Relaxed crystal structures

Sr2TaO3N (Immm), relaxed in r2SCAN+rVV10:
{"group": "Immm", "cell": {"a": 3.992, "b": 4.043, "c": 12.629}, "sites": [["Sr", "4i", 0, 0, 0.3546], ["Ta", "2a", 0, 0, 0], ["O", "2b", 0, 0.5, 0.5], ["O", "4i", 0, 0, 0.1608], ["N", "2d", 0.5, 0, 0.5]]}

SrPrEuNbO6 (P-1), relaxed in r2SCAN+rVV10:
{"group": "P-1", "cell": {"a": 5.828, "b": 6.029, "c": 8.342, "alpha": 90.18, "beta": 90.4, "gamma": 89.98}, "sites": [["Sr", "2i", 0.0127, 0.5505, 0.7522], ["Pr", "1a", 0, 0, 0], ["Pr", "1h", 0.5, 0.5, 0.5], ["Eu", "2i", 0.4821, 0.0533, 0.7497], ["Nb", "1b", 0, 0, 0.5], ["Nb", "1e", 0.5, 0.5, 0], ["O", "2i", 0.1128, 0.0387, 0.2741], ["O", "2i", 0.1781, 0.2731, 0.5627], ["O", "2i", 0.2216, 0.3188, 0.9504], ["O", "2i", 0.2753, 0.8172, 0.5558], ["O", "2i", 0.3263, 0.7776, 0.9374], ["O", "2i", 0.3973, 0.5458, 0.2266]]}

Sr3CdO4 (Cmmm), relaxed in r2SCAN+rVV10:
{"group": "Cmmm", "cell": {"a": 7.062, "b": 10.053, "c": 3.571}, "sites": [["Sr", "2a", 0, 0, 0], ["Sr", "4f", 0.25, 0.25, 0.5], ["Cd", "2b", 0.5, 0, 0], ["O", "4h", 0.258, 0, 0.5], ["O", "4i", 0, 0.2514, 0]]}

Sr2ErMoO6 (P21/c), relaxed in r2SCAN+rVV10:
{"group": "P2_1/c", "cell": {"a": 5.743, "b": 5.773, "c": 9.952, "beta": 124.68}, "sites": [["Sr", "4e", 0.257, 0.0351, 0.7518], ["Er", "2a", 0, 0, 0], ["Mo", "2d", 0.5, 0, 0.5], ["O", "4e", 0.1928, 0.0149, 0.2635], ["O", "4e", 0.2604, 0.6935, 0.0331], ["O", "4e", 0.3427, 0.2215, 0.0392]]}

BaSrInSbO6 (F-43m), relaxed in r2SCAN+rVV10:
{"group": "F-43m", "cell": {"a": 8.195}, "sites": [["Ba", "4a", 0, 0, 0], ["Sr", "4b", 0.5, 0.5, 0.5], ["In", "4c", 0.25, 0.25, 0.25], ["Sb", "4d", 0.75, 0.75, 0.75], ["O", "24g", 0.5093, 0.25, 0.25]]}
